Relaxed structures from a DFT study of interstitial N in a stack of amorphous Al2O3 between TiN(001) electrodes

They can include metastable forms and reference structures, such as a clean host or a free molecule. Learned potentials proposed many of the starting structures, and made any amorphous part.

A periodic cell (Al68N66O102Ti65), relaxed in r2SCAN:
301
Lattice="10.79 0 0 0 10.79 0 0.0712 -0.8978 25.9764" pbc="T T T"
N 6.682 0.226 0.035
N 8.301 2.718 0.015
Ti 10.283 3.109 0.012
Ti 1.218 5.703 0.022
Ti 9.506 7.321 0.046
N 0.844 7.705 0.014
N 9.129 9.348 0.028
Ti 8.705 0.621 0.058
Ti 2.073 1.437 0.076
Ti 5.51 6.498 0.054
N 7.487 6.909 0.068
Ti 2.905 8.161 0.085
Ti 7.124 8.982 0.118
Ti 0.358 9.705 0.109
Ti 4.642 10.633 0.083
Ti 4.159 1.909 2.046
Ti 1.674 3.56 2.043
N 3.751 3.978 2.034
N 1.261 5.63 2.046
Ti 3.348 6.045 1.994
Ti 6.66 0.249 2.136
N 8.736 0.652 2.135
Ti 0.014 1.084 2.091
N 2.087 1.486 2.09
N 6.239 2.316 2.066
Ti 8.315 2.724 2.121
N 10.386 3.143 2.073
Ti 5.825 4.39 2.087
N 7.895 4.799 2.093
Ti 9.963 5.197 2.088
N 5.416 6.465 2.101
Ti 7.479 6.873 2.145
N 9.559 7.285 2.115
Ti 0.855 7.696 2.134
N 2.922 8.123 2.105
Ti 5 8.546 2.077
N 7.071 8.957 2.121
N 0.434 9.78 2.135
Ti 2.508 10.199 2.073
N 4.583 10.622 2.1
Ti 9.145 9.364 2.162
N 6.664 0.244 4.231
Ti 8.748 0.658 4.241
N 0.017 1.074 4.207
Ti 2.09 1.492 4.171
N 4.172 1.906 4.181
Ti 6.247 2.319 4.212
N 8.321 2.729 4.208
Ti 10.393 3.147 4.188
N 1.677 3.566 4.183
Ti 3.749 3.987 4.181
N 5.827 4.391 4.186
Ti 7.901 4.801 4.22
N 9.979 5.216 4.19
Ti 1.276 5.63 4.16
N 3.336 6.049 4.186
Ti 5.404 6.464 4.195
N 7.492 6.879 4.238
Ti 9.557 7.282 4.214
N 0.845 7.702 4.233
Ti 2.935 8.114 4.186
N 5 8.541 4.184
Ti 0.437 9.789 4.22
N 2.51 10.201 4.186
Ti 4.573 10.621 4.189
Ti 7.073 8.957 4.25
N 9.147 9.368 4.266
N 4.586 -0.167 6.285
Ti 6.668 0.237 6.324
Ti 0.023 1.079 6.331
N 2.097 1.496 6.28
Ti 4.171 1.922 6.304
N 6.251 2.316 6.288
Ti 8.325 2.725 6.31
N 10.4 3.156 6.332
Ti 1.689 3.567 6.3
N 3.751 3.977 6.264
Ti 5.807 4.381 6.282
N 7.908 4.805 6.31
Ti 10.009 5.234 6.287
N 5.411 6.464 6.306
Ti 7.473 6.887 6.325
Ti 0.846 7.69 6.287
N 2.928 8.124 6.313
Ti 4.999 8.541 6.298
N 7.077 8.955 6.328
N 0.437 9.787 6.311
Ti 2.506 10.213 6.302
N 8.74 0.657 6.353
N 1.276 5.636 6.352
Ti 3.347 6.031 6.376
N 9.558 7.291 6.382
Ti 9.152 9.364 6.368
Ti 4.521 -0.214 8.31
Ti 2.041 1.442 8.322
Ti 6.316 2.376 8.309
Ti 3.826 3.945 8.294
Ti 7.91 4.759 8.329
Ti 0.48 9.894 8.312
Ti 8.819 0.724 8.403
Ti 10.329 3.169 8.423
N 5.844 4.379 8.406
N 9.944 5.197 8.359
Ti 5.419 6.466 8.352
N 0.923 7.827 8.37
Ti 3.047 8.215 8.366
N 5.019 8.544 8.429
Ti 6.977 8.947 8.351
N 2.507 10.227 8.43
N 6.664 0.249 8.508
N 10.81 1.103 8.518
N 4.18 1.894 8.471
N 8.325 2.737 8.475
N 1.684 3.599 8.504
Ti 1.213 5.655 8.462
Ti 9.577 7.206 8.461
N 3.379 6.035 8.619
N 7.495 6.879 8.603
N 9.172 9.342 8.604
N 0.473 7.182 9.542
Al 6.606 0.261 10.418
O 2.216 1.598 10.435
Al 4.19 1.916 10.43
O 3.694 3.769 10.435
O 4.68 -0.016 10.457
O 6.123 2.209 10.466
Al 1.659 3.547 10.473
O 10.605 3.57 10.522
Al 3.68 5.647 10.52
Al 7.34 6.778 10.534
O 2.87 8.277 10.537
O 7.077 9.068 10.521
O 8.544 0.37 10.591
O 7.868 4.952 10.625
O 5.473 6.378 10.62
Al 9.044 9.322 10.572
O 0.246 9.647 10.681
O 1.804 5.401 10.797
O 9.075 7.439 10.896
Al 1.165 8.121 10.967
Al 1.192 0.316 11.188
Al 6.831 3.614 11.325
Al 3.811 9.497 11.392
Al 9.364 4.326 11.468
O 8.346 2.885 11.984
O 10.691 1.136 12.08
O 6.679 0.136 12.247
Al 8.862 1.173 12.155
O 2.431 10.32 12.249
O 4.364 1.857 12.265
O 1.693 3.295 12.266
O 3.648 6.022 12.319
Al 6.811 9.071 12.346
O 7.126 7.149 12.441
Al 1.912 5.822 12.532
Al 5.383 6.453 12.546
O 5.025 8.724 12.469
O 5.98 4.571 12.588
O 8.676 9.19 12.587
O 1.064 7.485 12.655
Al 8.972 7.254 12.798
O 9.696 5.481 12.851
Al 3.103 2.67 13.055
Al 0.576 2.264 13.199
Al 5.548 0.966 13.278
O 8.877 0.648 13.894
O 2.014 1.567 13.947
O 1.465 4.999 13.992
O 6.395 2.173 14.145
Al 5.697 3.708 14.086
Al 2.65 -0.184 14.15
O 4.467 -0.057 14.172
O 10.103 2.976 14.194
O 3.899 3.63 14.283
O 5.171 7.023 14.308
Al 1.316 8.249 14.299
O 2.968 8.765 14.376
Al 4.771 8.838 14.404
Al 8.574 9.697 14.392
Al 10.572 4.712 14.462
O 6.746 9.446 14.544
O 9.226 7.951 14.605
O 0.765 9.93 14.702
Al 9.082 1.713 15.293
O 6.238 4.761 15.402
Al 2.617 4.067 15.474
O 0.829 7.109 15.53
O 9.378 5.445 15.555
Al 4.913 5.972 15.635
O 3.188 5.662 15.923
O 2.655 0.425 16.026
O 0.922 3.991 16.056
Al 9.908 7.12 16.133
O 8.373 -0.136 16.174
Al 0.933 0.07 16.178
Al 7.907 4.72 16.198
O 8.097 2.891 16.313
O 4.888 9.08 16.316
Al 6.422 10.086 16.28
O 10.563 1.437 16.368
O 5.792 1.009 16.66
Al 4.001 1.305 16.76
O 3.454 3.035 16.86
Al 1.791 6.22 16.93
O 9.851 8.59 17.248
Al 0.35 2.89 17.273
O 5.14 6.535 17.256
Al 6.799 2.254 17.44
Al 4.172 8.02 17.55
O 7.73 5.74 17.561
O 2.416 7.808 17.615
O 1.025 -0.603 17.828
O 0.167 6.531 17.764
Al 8.766 9.87 17.789
O 7.041 9.417 17.872
O 5.997 3.663 18.134
Al 0.718 8.383 18.12
Al 6.177 5.463 18.225
O 1.932 4.955 18.285
O 3.821 0.734 18.404
O 1.519 2.2 18.406
O 10.061 3.771 18.381
Al 2.845 3.477 18.59
Al 2.072 0.541 18.674
O 7.897 1.482 18.711
Al 0.21 5.269 19.094
O 4.737 8.099 19.218
Al 8.917 2.83 19.355
Al 6.29 8.882 19.384
O 9.266 9.946 19.528
O 5.463 5.51 19.834
O 0.467 8.307 19.88
O 9.633 6.165 20.03
O 5.725 1.906 20.069
O 3.738 3.318 20.101
O 7.754 3.874 20.136
O 5.75 -0.479 20.195
Al 4.314 0.732 20.209
Al 6.981 0.779 20.206
Al 5.698 3.681 20.156
O 7.532 7.979 20.19
O 2.47 0.23 20.279
Al 9.424 8.004 20.251
O 10.014 1.939 20.422
Al 4.494 6.837 20.532
O 0.91 4.468 20.604
O 2.767 6.722 20.692
Al 9.654 0.239 20.934
Al 8.649 5.107 21.052
Al 1.708 8.036 21.146
Al 0.202 3.052 21.491
O 7.983 0.364 21.578
Al 1.653 5.417 21.936
O 5.356 7.559 21.887
O 0.173 0.035 22.024
Al 2.023 0.376 21.974
O 3.99 1.106 21.98
O 1.735 2.317 22.041
Al 3.774 3.093 22.027
O 5.569 3.691 21.983
Al 7.272 7.68 21.984
O 9.159 8.19 22.008
O 9.665 4.087 22.066
O 7.487 5.901 22.068
O 2.382 9.316 22.093
O 0.82 6.943 22.232
O 3.231 4.831 22.442
Al 6.606 4.662 23.065
Al 10.348 7.668 23.228
Al 7.409 -0.208 23.282
O 6.84 8.819 23.344
O 0.961 4.416 23.564
Al 5.069 8.154 23.613
Al 4.427 0.882 23.78
O 6.215 0.971 23.819
O 3.57 2.647 23.84
Al 9.799 4.489 23.844
Al 10.732 0.131 23.879
O 1.992 0.356 23.854
O 10.687 2.022 23.919
Al 1.631 2.652 23.91
Al 3.732 5.63 23.914
O 5.485 5.702 23.936
O 3.306 7.395 23.854
Al 2.465 9.198 23.896
O 4.299 9.78 23.896
O 8.975 -0.226 24.009
O 7.98 4.04 23.981
O 9.659 6.288 24.008
O 0.514 8.981 23.996
N 3.388 5.169 25.706
N 4.242 0.977 25.824
N 10.027 4.296 25.827
N 5.142 7.714 25.787
N 0.076 0.146 25.92
Ti 6.384 1.412 25.945
N 1.737 2.657 25.854
Ti 3.908 3.06 25.944
N 5.894 3.491 25.914
N 2.546 9.276 25.888
Ti 7.895 3.875 25.955

A periodic cell (Al68N66O102Ti65), relaxed in r2SCAN:
301
Lattice="10.79 0 0 0 10.79 0 0.0712 -0.8978 25.9764" pbc="T T T"
N 6.689 0.208 0.04
N 8.309 2.7 0.024
Ti 10.293 3.093 0.013
Ti 1.222 5.685 0.001
Ti 9.523 7.306 0.039
N 0.851 7.69 0.004
N 9.136 9.335 0.024
Ti 8.709 0.603 0.057
Ti 2.084 1.425 0.075
Ti 5.521 6.482 0.051
N 7.495 6.892 0.071
Ti 2.91 8.145 0.081
Ti 7.136 8.968 0.119
Ti 0.364 9.688 0.108
Ti 4.654 10.619 0.084
Ti 1.681 3.545 2.036
N 3.762 3.959 2.03
N 1.272 5.614 2.047
Ti 3.354 6.029 1.998
Ti 6.673 0.235 2.14
N 8.747 0.634 2.14
Ti 0.023 1.062 2.104
N 2.096 1.468 2.092
Ti 4.169 1.889 2.05
N 6.25 2.299 2.072
Ti 8.327 2.708 2.127
N 10.396 3.126 2.072
Ti 5.842 4.374 2.089
N 7.907 4.782 2.093
Ti 9.975 5.186 2.079
N 5.428 6.449 2.098
Ti 7.491 6.855 2.142
N 9.572 7.27 2.117
Ti 0.871 7.678 2.112
N 2.934 8.106 2.103
Ti 5.011 8.53 2.086
N 7.083 8.94 2.122
N 0.446 9.76 2.141
Ti 2.516 10.18 2.078
N 4.593 10.605 2.104
Ti 9.161 9.341 2.159
N 6.675 0.225 4.241
N 0.029 1.052 4.216
Ti 2.102 1.468 4.178
N 4.183 1.887 4.189
Ti 6.264 2.299 4.217
N 8.335 2.711 4.212
Ti 10.403 3.127 4.181
N 1.691 3.542 4.177
Ti 3.769 3.959 4.175
N 5.842 4.374 4.186
Ti 7.909 4.783 4.22
N 9.993 5.198 4.177
Ti 1.297 5.621 4.186
N 3.355 6.032 4.176
Ti 5.413 6.446 4.191
N 7.506 6.863 4.236
Ti 9.585 7.267 4.23
N 0.863 7.687 4.222
Ti 2.943 8.104 4.184
N 5.015 8.524 4.189
Ti 0.45 9.761 4.226
N 2.522 10.183 4.194
Ti 4.587 10.607 4.198
Ti 8.757 0.64 4.253
Ti 7.09 8.942 4.255
N 9.161 9.351 4.27
N 4.595 -0.188 6.3
Ti 6.675 0.211 6.345
Ti 0.035 1.052 6.333
N 2.107 1.465 6.293
Ti 4.177 1.898 6.315
N 6.263 2.3 6.3
Ti 8.342 2.71 6.317
N 10.416 3.129 6.335
Ti 1.705 3.543 6.307
N 3.771 3.958 6.26
Ti 5.826 4.373 6.278
N 7.926 4.793 6.314
Ti 10.03 5.21 6.276
N 1.295 5.616 6.283
Ti 3.361 6.014 6.346
N 5.434 6.452 6.302
Ti 7.523 6.887 6.346
N 9.592 7.272 6.334
Ti 0.869 7.683 6.333
N 2.945 8.106 6.313
Ti 5.021 8.525 6.3
N 7.092 8.94 6.34
N 0.448 9.762 6.336
Ti 2.519 10.189 6.314
N 8.751 0.637 6.368
Ti 9.162 9.338 6.378
Ti 4.517 -0.239 8.335
Ti 2.027 1.406 8.341
Ti 6.336 2.381 8.329
Ti 3.855 3.942 8.29
Ti 7.914 4.757 8.341
N 10.011 5.185 8.312
Ti 1.319 5.644 8.304
Ti 5.442 6.452 8.337
Ti 8.831 0.713 8.413
Ti 10.329 3.179 8.432
N 5.864 4.381 8.398
Ti 9.661 7.172 8.401
Ti 2.997 8.166 8.392
N 5.017 8.531 8.418
Ti 7.007 8.94 8.369
Ti 0.487 9.744 8.369
N 6.664 0.235 8.534
N 0.031 1.051 8.503
N 4.181 1.887 8.48
N 8.347 2.732 8.486
N 1.698 3.562 8.471
N 0.925 7.685 8.515
N 2.504 10.19 8.453
N 3.422 6.014 8.569
N 7.514 6.88 8.618
N 9.165 9.315 8.622
Al 6.577 0.35 10.44
O 2.19 1.59 10.443
Al 4.177 1.93 10.435
Al 1.681 3.56 10.409
O 3.614 3.834 10.402
N 10.168 6.757 10.447
O 4.658 -0.028 10.457
O 6.123 2.258 10.459
O 10.641 3.679 10.502
Al 3.667 5.747 10.504
O 2.834 8.183 10.514
O 8.517 0.352 10.608
O 7.913 5.053 10.621
O 5.443 6.417 10.617
Al 7.245 6.879 10.551
O 7.112 8.942 10.555
Al 9.062 9.381 10.601
O 1.759 5.688 10.716
Al 1.039 7.74 10.695
O 0.236 9.522 10.651
Al 9.683 5.023 11.121
O 9.077 7.526 11.108
Al 1.175 0.225 11.179
Al 6.992 3.643 11.373
Al 3.751 9.443 11.376
O 10.69 1.124 12.033
O 8.315 2.805 12.055
O 6.619 0.137 12.238
Al 8.861 1.186 12.174
O 4.354 1.907 12.25
O 1.72 3.441 12.2
O 2.434 10.32 12.237
O 3.656 5.966 12.321
Al 6.766 9.098 12.396
O 7.094 7.166 12.488
O 4.98 8.721 12.464
O 6.014 4.591 12.585
Al 1.925 5.881 12.556
Al 5.372 6.436 12.578
O 1.112 7.505 12.637
O 8.619 9.228 12.678
O 9.689 5.625 12.902
Al 3.094 2.743 13.025
Al 8.881 7.314 13.017
Al 0.557 2.366 13.051
Al 5.514 0.992 13.284
O 1.973 1.633 13.846
O 8.871 0.689 13.939
O 1.454 5.027 13.997
Al 2.609 -0.136 14.115
O 10.145 3.053 14.147
Al 5.696 3.728 14.076
O 4.421 -0.018 14.173
O 6.335 2.174 14.202
O 3.892 3.67 14.275
O 5.132 7.04 14.318
Al 1.304 8.273 14.257
Al 10.537 4.804 14.396
O 2.942 8.81 14.402
Al 4.731 8.87 14.412
O 6.666 9.468 14.528
Al 8.511 9.757 14.473
O 9.12 7.986 14.726
O 0.732 9.958 14.673
Al 9.148 1.894 15.186
O 6.229 4.788 15.401
Al 2.607 4.079 15.471
O 0.79 7.154 15.524
O 9.365 5.461 15.56
Al 4.893 5.984 15.643
O 3.172 5.677 15.924
O 2.6 0.507 15.986
Al 0.89 0.1 16.146
O 0.934 4.032 16.091
O 8.299 -0.266 16.203
Al 7.89 4.751 16.195
Al 9.887 7.123 16.186
O 10.523 1.476 16.343
O 8.103 2.925 16.282
O 4.855 9.086 16.337
Al 6.397 10.071 16.311
O 5.78 1.002 16.671
Al 3.988 1.313 16.739
O 3.464 3.051 16.863
Al 1.764 6.215 16.914
Al 0.343 2.906 17.266
O 5.125 6.536 17.27
O 9.824 8.562 17.328
Al 6.809 2.251 17.402
O 7.724 5.764 17.567
O 2.394 7.803 17.625
Al 4.148 8.016 17.564
O 1.003 -0.591 17.797
O 0.154 6.514 17.757
Al 8.711 9.826 17.819
O 6.98 9.408 17.935
O 6.024 3.661 18.127
Al 0.712 8.393 18.119
Al 6.172 5.464 18.224
O 1.942 4.976 18.308
O 3.801 0.716 18.381
O 1.51 2.21 18.399
O 10.056 3.772 18.389
Al 2.842 3.485 18.581
Al 2.053 0.546 18.652
O 7.893 1.474 18.694
Al 0.213 5.268 19.089
O 4.697 8.081 19.245
Al 8.91 2.817 19.344
Al 6.247 8.861 19.435
O 9.242 9.931 19.553
O 5.46 5.492 19.836
O 0.469 8.31 19.882
O 5.718 1.89 20.049
O 9.637 6.162 20.037
O 3.734 3.303 20.096
Al 5.71 3.663 20.143
O 7.758 3.859 20.146
O 5.721 -0.49 20.237
Al 4.297 0.731 20.191
Al 6.969 0.757 20.188
O 7.517 7.963 20.207
Al 9.417 8.004 20.247
O 2.446 0.237 20.266
O 10.014 1.928 20.411
Al 4.485 6.806 20.543
O 0.917 4.466 20.602
O 2.756 6.698 20.719
Al 9.647 0.235 20.938
Al 8.659 5.095 21.052
Al 1.702 8.034 21.144
Al 0.209 3.046 21.457
O 7.972 0.369 21.576
Al 1.682 5.431 21.904
O 5.354 7.531 21.895
O 0.167 0.029 22.029
Al 2.019 0.371 21.966
O 3.978 1.099 21.973
O 1.723 2.311 22.046
Al 3.781 3.079 22.018
O 5.575 3.668 21.976
Al 7.278 7.659 21.992
O 9.159 8.178 22.012
O 9.683 4.074 22.067
O 7.495 5.88 22.075
O 2.385 9.311 22.089
O 0.822 6.937 22.235
O 3.237 4.812 22.444
Al 6.614 4.635 23.059
Al 10.348 7.655 23.227
Al 7.411 -0.214 23.271
O 6.839 8.811 23.342
O 0.975 4.412 23.602
Al 5.07 8.15 23.607
Al 4.427 0.872 23.771
O 6.216 0.958 23.825
O 3.574 2.633 23.84
Al 9.815 4.473 23.841
Al 10.735 0.119 23.88
O 1.994 0.343 23.855
O 10.69 2.008 23.941
Al 1.631 2.647 23.907
Al 3.738 5.612 23.914
O 5.492 5.664 23.942
O 3.315 7.381 23.857
Al 2.466 9.191 23.892
O 4.3 9.771 23.896
O 8.974 -0.234 24.012
O 7.99 4.019 23.982
O 9.661 6.272 24.006
O 0.517 8.97 23.997
N 3.398 5.154 25.71
N 4.249 0.962 25.827
N 10.033 4.278 25.829
N 5.153 7.698 25.79
N 0.083 0.13 25.93
Ti 6.388 1.392 25.947
N 1.748 2.637 25.858
Ti 3.914 3.042 25.943
N 5.903 3.473 25.92
Ti 7.906 3.857 25.949
N 2.555 9.262 25.89

A periodic cell (Al68N66O102Ti65), relaxed in r2SCAN:
301
Lattice="10.79 0 0 0 10.79 0 0.0712 -0.8978 25.9764" pbc="T T T"
N 6.679 0.209 0.042
N 8.299 2.699 0.031
Ti 10.279 3.079 0.027
Ti 5.508 6.478 0.048
N 0.843 7.684 0.014
N 9.127 9.334 0.036
Ti 8.701 0.599 0.06
Ti 2.076 1.413 0.087
N 7.482 6.895 0.06
Ti 9.505 7.305 0.053
Ti 2.898 8.142 0.085
Ti 7.123 8.967 0.117
Ti 0.356 9.683 0.111
Ti 4.647 10.616 0.084
N 3.746 3.965 2.042
N 1.254 5.616 2.04
Ti 3.335 6.031 2.01
Ti 6.658 0.241 2.142
N 8.73 0.639 2.141
Ti 10.794 1.068 2.109
N 2.081 1.474 2.099
Ti 4.157 1.896 2.054
N 6.234 2.305 2.072
Ti 8.304 2.713 2.132
N 10.38 3.129 2.084
Ti 1.671 3.549 2.056
Ti 5.823 4.379 2.089
N 7.889 4.787 2.096
Ti 9.956 5.185 2.099
N 5.408 6.455 2.097
Ti 7.474 6.858 2.143
N 9.554 7.273 2.117
Ti 0.85 7.68 2.132
N 2.917 8.11 2.102
Ti 4.999 8.537 2.084
N 7.067 8.943 2.122
N 0.429 9.765 2.136
Ti 2.502 10.185 2.08
N 4.579 10.61 2.103
Ti 9.138 9.348 2.165
Ti 1.265 5.636 4.146
N 6.654 0.238 4.234
N 10.798 1.069 4.216
Ti 2.081 1.486 4.183
N 4.162 1.902 4.186
Ti 6.239 2.317 4.216
N 8.314 2.726 4.213
Ti 10.386 3.144 4.193
N 1.666 3.567 4.196
Ti 3.741 3.981 4.188
N 5.818 4.389 4.186
Ti 7.887 4.8 4.225
N 9.973 5.216 4.209
N 3.324 6.046 4.19
Ti 5.395 6.458 4.197
N 7.487 6.877 4.241
Ti 9.555 7.28 4.199
N 0.838 7.697 4.229
Ti 2.925 8.115 4.18
N 4.991 8.536 4.186
Ti 0.428 9.779 4.22
N 2.501 10.197 4.187
Ti 4.565 10.619 4.197
Ti 8.736 0.653 4.253
Ti 7.068 8.95 4.258
N 9.14 9.36 4.272
N 4.57 -0.166 6.29
Ti 6.65 0.236 6.331
Ti 10.803 1.091 6.322
N 2.081 1.5 6.293
Ti 4.148 1.917 6.306
N 6.238 2.321 6.294
Ti 8.325 2.734 6.313
N 10.389 3.162 6.348
Ti 1.665 3.596 6.331
N 3.734 3.981 6.266
Ti 5.789 4.393 6.277
N 7.896 4.813 6.31
Ti 10.009 5.249 6.306
N 5.398 6.468 6.301
Ti 7.487 6.906 6.349
Ti 0.838 7.692 6.312
N 2.917 8.13 6.309
Ti 4.996 8.541 6.291
N 7.064 8.96 6.333
N 0.422 9.791 6.317
Ti 2.494 10.209 6.298
N 8.729 0.66 6.361
N 1.26 5.649 6.389
Ti 3.317 6.041 6.361
N 9.561 7.298 6.409
Ti 9.135 9.356 6.374
Ti 4.498 -0.205 8.319
Ti 2.016 1.431 8.336
Ti 6.303 2.389 8.322
Ti 3.815 3.942 8.29
Ti 7.863 4.767 8.33
N 9.899 5.175 8.311
Ti 5.391 6.477 8.326
N 0.921 7.832 8.343
Ti 0.458 9.812 8.332
Ti 8.801 0.75 8.405
N 5.825 4.4 8.388
Ti 2.961 8.192 8.396
N 4.977 8.554 8.406
Ti 6.96 8.974 8.359
N 2.486 10.226 8.418
N 6.639 0.272 8.495
N 10.799 1.092 8.489
N 4.163 1.894 8.456
N 8.317 2.754 8.471
Ti 10.322 3.187 8.462
N 1.681 3.595 8.497
N 3.371 6.03 8.608
N 7.454 6.909 8.579
Ti 9.642 7.243 8.62
N 9.132 9.355 8.588
Ti 1.197 5.759 8.671
N 10.809 6.548 10.116
O 4.635 0.013 10.445
Al 6.581 0.32 10.433
O 2.182 1.583 10.419
O 6.139 2.253 10.441
O 3.736 3.733 10.4
Al 4.217 1.925 10.452
Al 1.701 3.516 10.469
O 10.634 3.658 10.495
O 7.938 5.031 10.547
Al 3.76 5.586 10.544
Al 7.246 6.809 10.508
O 2.78 8.287 10.501
O 6.975 9.192 10.505
O 8.532 0.411 10.577
O 5.451 6.381 10.604
Al 8.966 9.409 10.567
O 0.203 9.612 10.641
O 1.955 5.373 10.768
Al 1.023 7.974 10.787
Al 9.781 5.173 10.891
O 8.862 7.6 10.853
Al 1.159 0.285 11.208
Al 7.026 3.637 11.353
Al 3.736 9.503 11.377
O 10.687 1.149 12.089
O 8.264 2.782 12.128
Al 8.85 1.185 12.182
O 6.639 0.189 12.26
O 4.376 1.888 12.286
O 1.755 3.304 12.252
O 3.686 5.993 12.35
Al 6.73 9.145 12.345
O 2.421 10.36 12.261
O 7.046 7.229 12.427
Al 1.936 5.914 12.507
O 4.954 8.79 12.471
O 6.038 4.596 12.578
Al 5.392 6.444 12.587
O 1.13 7.575 12.592
O 8.612 9.271 12.595
O 9.556 5.711 12.675
Al 8.857 7.401 12.793
Al 3.104 2.662 13.109
Al 0.57 2.348 13.157
Al 5.543 1 13.331
O 1.2 5.135 13.827
O 8.888 0.671 13.949
O 1.971 1.59 13.961
Al 2.619 -0.152 14.149
Al 5.739 3.716 14.067
Al 10.321 4.867 14.078
O 4.433 0.007 14.234
O 10.1 3.076 14.161
Al 1.325 8.281 14.243
O 6.364 2.166 14.271
O 3.936 3.59 14.334
O 5.174 7.067 14.318
O 2.968 8.806 14.402
Al 4.756 8.887 14.412
Al 8.534 9.741 14.435
O 6.69 9.47 14.519
O 9.184 7.988 14.594
O 0.764 9.956 14.673
Al 9.139 1.886 15.189
O 6.26 4.789 15.387
O 9.362 5.46 15.451
O 0.847 7.187 15.524
Al 4.946 5.999 15.629
Al 2.859 3.89 15.712
O 3.238 5.596 15.88
O 2.618 0.468 16.069
O 1.172 3.891 16.091
Al 9.919 7.113 16.076
O 8.341 -0.315 16.196
Al 0.897 0.077 16.155
Al 7.924 4.74 16.172
O 10.53 1.449 16.331
O 8.12 2.918 16.299
O 4.891 9.08 16.342
Al 6.457 10.036 16.313
O 5.846 0.95 16.716
Al 4.064 1.169 16.803
Al 1.796 6.142 16.834
O 3.647 2.935 17.021
Al 0.412 2.858 17.229
O 5.161 6.522 17.268
O 9.836 8.496 17.288
Al 6.837 2.242 17.418
O 7.77 5.747 17.546
O 2.435 7.738 17.597
Al 4.179 8.002 17.561
O 0.183 6.446 17.686
Al 8.759 9.777 17.807
O 0.998 10.141 17.793
O 7.026 9.377 17.938
Al 0.738 8.315 18.054
O 6.085 3.655 18.163
Al 6.222 5.454 18.222
O 10.1 3.733 18.337
O 1.998 4.947 18.29
O 3.845 0.541 18.422
O 1.553 2.151 18.4
Al 2.078 0.472 18.642
Al 2.848 3.442 18.645
O 7.914 1.468 18.714
Al 0.217 5.234 19.02
O 4.743 8.089 19.236
Al 8.948 2.808 19.327
Al 6.295 8.863 19.44
O 9.283 9.904 19.544
O 5.502 5.486 19.836
O 0.499 8.264 19.83
O 9.666 6.127 20.012
O 5.706 1.871 20.053
O 3.746 3.312 20.142
Al 4.313 0.67 20.224
Al 6.987 0.769 20.201
Al 5.727 3.651 20.154
O 7.816 3.835 20.178
O 7.547 7.942 20.213
Al 9.447 7.975 20.23
O 5.768 -0.509 20.278
O 2.431 0.251 20.283
O 10.051 1.928 20.404
O 0.962 4.448 20.536
Al 4.558 6.823 20.521
O 2.812 6.741 20.651
Al 9.672 0.23 20.924
Al 8.707 5.079 21.081
Al 1.722 8.078 21.106
Al 0.248 3.051 21.435
O 8.004 0.369 21.575
Al 1.831 5.523 21.647
O 5.38 7.525 21.9
O 0.177 0.022 22.035
Al 2.022 0.382 21.985
O 3.975 1.083 21.991
Al 3.785 3.067 22.042
O 5.583 3.664 21.986
Al 7.315 7.647 22.002
O 9.206 8.139 21.999
O 1.731 2.331 22.079
O 9.776 4.098 22.095
O 7.521 5.867 22.084
O 2.405 9.317 22.086
O 0.881 6.914 22.176
O 3.204 4.806 22.433
Al 6.621 4.635 23.073
Al 10.407 7.608 23.205
Al 7.417 -0.221 23.27
O 6.86 8.797 23.346
Al 5.081 8.126 23.62
Al 4.427 0.86 23.789
O 6.216 0.949 23.82
O 0.987 4.373 23.836
Al 10.733 0.106 23.887
O 1.999 0.332 23.864
O 3.577 2.633 23.855
Al 9.86 4.458 23.882
Al 3.697 5.598 23.918
O 5.464 5.655 23.932
O 3.31 7.374 23.851
Al 2.474 9.178 23.895
O 4.308 9.755 23.902
O 8.975 -0.246 24.017
O 10.687 1.982 23.968
Al 1.623 2.643 23.953
O 8.01 4.015 23.979
O 9.696 6.26 24.015
O 0.533 8.942 23.988
N 3.387 5.148 25.719
N 4.242 0.955 25.832
N 5.143 7.694 25.787
N 0.076 0.116 25.935
Ti 6.38 1.394 25.949
N 1.745 2.608 25.9
N 5.893 3.474 25.917
N 10.004 4.274 25.879
N 2.549 9.254 25.893
Ti 3.904 3.04 25.954
Ti 7.896 3.859 25.95
Ti 1.275 4.781 25.961
